Crystal record: W2NiAl3 (R-3m)

This crystal was modelled from Ta2CoAl3 (R-3m; itself a constructed crystal) by replacing Ta by W, then replacing Co by Ni.

How was it computed?
The geometry is from r2SCAN (VASP, 450 eV cutoff) under symmetry constraints. Single-point runs followed with RPA@r2SCAN (VASP). Values from PBEsol (GPAW) and the machine-learned potential SevenNet-0 follow a separate relaxation.

Computing times, on virtual CPUs of a shared AMD EPYC server
Method | k-points | One run
r2SCAN (VASP) | 9×9×9 | not given
r2SCAN (GPAW) | 9×9×9 | 3.4 min on 4 CPUs
PBEsol (GPAW) | 9×9×9 | 2.6 min on 2 CPUs
OFR2 (VASP) | 9×9×9 | not given
rSCAN (VASP) | 9×9×9 | not given
RPA@r2SCAN (VASP) | n/a | not given
SevenNet-0 | n/a | under 1 s on 1 CPU
PBEsol+DMFT (w2dynamics) | 12×12×12 | not given
One run is the wall time to compute the 6-atom cell from scratch, at fixed geometry with those k-points, plus any analysis of its bands, orbitals and charges, which differs between methods. The RPA's time for a cell covers about twenty starts of its program, on the primitive cell and several k-meshes, which count as one run. DMFT's k-points and times are for primitive cells, which can have fewer atoms, and one run covers its bands and all the iterations of its loop.

The properties listed below are for a state with no moment on Ni. The RPA's numerical error is about 5 meV per atom in a crystal with a clear gap and 15 in one without, or at times three times that, so it doesn't resolve smaller differences. Its formation energies count from magnetic elements whose own energies can be 0.1 to 0.2 eV per atom off. The density of states is a broadened average over interpolated bands, and can be 20% or more from the value at the Fermi level itself.

Where are the atoms?
Trigonal, R-3m (No. 166, hexagonal axes), with a = 4.992 Å, c = 11.350 Å
Al 9d (0, 1/2, 1/2)
Ni 3a (0, 0, 0)
W 6c (0, 0, 0.3793)

What is known of its stability?
At 0 K, SevenNet-0 finds no imaginary vibration in a supercell of 48 atoms.

What does the calculation predict?
Method | Formation energy (eV/atom) | Volume per atom (Å³) | Bulk modulus (GPa) | Density of states at E_F (states/eV per atom)
r2SCAN | −0.303 | 13.61 | n/a | 0.41
PBEsol | −0.251 | 13.57 | n/a | 0.43
RPA@r2SCAN | −0.229 | n/a | n/a | n/a
SevenNet-0 | −0.250 | 13.87 | 193 | n/a

It has no band gap in r2SCAN, and the states at the Fermi level are mainly W d and Ni d. The force field EAM disagrees on the volume per atom, giving 15.27 Å³. Dynamical mean-field theory (PBEsol+DMFT in w2dynamics; U = 8.5 eV and J = 0.93 eV on Ni d) describes the paramagnet at 600 K. Such results depend on U and J. The paramagnet is a Fermi liquid. It has a mass enhancement of 1.0 and no large unscreened d moment.